Relaxed structures: Hg0.625Mg0.375Se0.0625Te0.9375/Hg0.375Mg0.625Te on CdTe(001)

Each layer is strained to the substrate's lattice, and an alloy is one quasirandom cell.

Bulk Hg0.625Mg0.375Se0.0625Te0.9375, strained in its (001) plane (10 Hg, 6 Mg, 1 Se and 15 Te atoms), relaxed in r2SCAN+rVV10:
32
Lattice="9.232 0 0 0 9.232 0 0 0 12.7917" pbc="T T T"
Mg 4.625 4.616 0.77
Hg 9.184 4.633 0.836
Hg 9.154 9.211 0.822
Mg 4.782 9.231 0.883
Te 2.341 9.221 2.318
Te 2.327 4.631 2.358
Te 6.863 4.671 2.435
Se 6.896 9.213 2.392
Hg 2.294 2.294 3.935
Mg 6.928 7.095 3.883
Hg 6.907 2.258 3.953
Hg 2.329 6.949 3.999
Te 9.19 6.926 5.529
Te 4.598 2.267 5.581
Te 9.223 2.272 5.565
Te 4.681 6.928 5.554
Hg 4.637 4.596 7.173
Hg 9.227 4.606 7.163
Hg 0.019 9.193 7.202
Hg 4.618 9.199 7.226
Te 2.313 4.644 8.815
Te 6.931 4.614 8.84
Te 2.309 9.204 8.849
Te 6.937 0.001 8.852
Hg 2.323 2.316 10.446
Mg 6.918 2.31 10.392
Mg 6.869 6.922 10.391
Mg 2.311 6.924 10.457
Te 9.185 6.922 11.947
Te 9.187 2.308 12.011
Te 4.619 6.952 12.034
Te 4.68 2.282 12.055

A superlattice of the two layers (24 Hg, 24 Mg, 2 Se and 46 Te atoms), relaxed in r2SCAN:
96
Lattice="9.232 0 0 0 9.232 0 0 0 38.474" pbc="T T T"
Mg 4.634 4.637 0.724
Hg 9.191 4.636 0.783
Hg 9.155 9.213 0.78
Mg 4.785 9.221 0.856
Te 2.338 4.635 2.318
Te 2.347 9.222 2.288
Te 6.87 4.671 2.386
Se 6.899 9.213 2.353
Mg 6.939 7.091 3.835
Hg 2.301 2.3 3.908
Hg 6.911 2.262 3.931
Hg 2.333 6.948 3.976
Te 9.228 2.276 5.549
Te 4.698 6.93 5.523
Te 9.187 6.928 5.505
Te 4.604 2.271 5.566
Hg 4.641 4.605 7.164
Hg 9.226 4.612 7.16
Hg 0.015 9.193 7.195
Hg 4.625 9.195 7.215
Te 6.93 4.619 8.846
Te 2.317 4.651 8.814
Te 2.313 9.198 8.842
Te 6.937 9.231 8.857
Hg 2.32 2.314 10.446
Mg 6.901 2.311 10.392
Mg 6.883 6.924 10.405
Mg 2.327 6.927 10.461
Te 9.176 2.307 12.005
Te 9.201 6.928 11.95
Te 4.629 6.957 12.041
Te 4.676 2.277 12.066
Mg 4.631 4.619 13.562
Hg 9.193 4.633 13.63
Hg 9.157 9.217 13.629
Mg 4.776 9.229 13.697
Te 2.344 9.224 15.137
Te 2.341 4.631 15.156
Te 6.863 4.673 15.221
Se 6.89 9.219 15.196
Mg 6.924 7.095 16.673
Hg 2.303 2.301 16.754
Hg 6.901 2.267 16.763
Hg 2.335 6.948 16.818
Te 9.173 6.889 18.33
Te 4.606 2.296 18.434
Te 9.218 2.311 18.386
Te 4.705 6.944 18.387
Mg 4.632 4.634 19.959
Mg 9.216 4.622 19.968
Mg 4.612 9.222 19.982
Hg 9.225 9.199 19.983
Te 2.308 4.666 21.516
Te 6.923 4.664 21.553
Te 2.337 9.186 21.592
Te 6.882 9.192 21.605
Hg 2.315 2.322 23.162
Hg 6.913 2.319 23.178
Mg 2.311 6.907 23.204
Mg 6.913 6.915 23.216
Te 0.003 2.313 24.803
Te 4.609 2.336 24.837
Te 0 6.917 24.763
Te 4.609 6.881 24.787
Mg 4.613 4.63 26.428
Hg 9.23 4.624 26.447
Hg -0.001 9.22 26.427
Hg 4.613 9.215 26.431
Te 2.349 4.612 28.057
Te 6.878 4.612 28.058
Te 2.304 9.225 28.093
Te 6.924 9.224 28.093
Mg 2.31 2.315 29.64
Mg 6.916 2.315 29.645
Mg 2.314 6.907 29.641
Mg 6.913 6.906 29.646
Te 0 2.344 31.209
Te 4.61 2.317 31.232
Te 0.001 6.856 31.198
Te 4.61 6.917 31.233
Mg 4.607 0.006 32.791
Mg 4.602 4.612 32.829
Hg 9.23 9.214 32.812
Mg 0.007 4.601 32.858
Te 2.314 4.656 34.442
Te 6.91 4.659 34.392
Te 2.343 9.193 34.426
Te 6.878 9.196 34.408
Hg 6.895 2.314 36.008
Mg 6.891 6.92 36.03
Hg 2.321 2.294 36.051
Mg 2.333 6.937 36.075
Te 9.201 2.306 37.647
Te 9.205 6.931 37.572
Te 4.632 2.277 37.726
Te 4.634 6.965 37.665
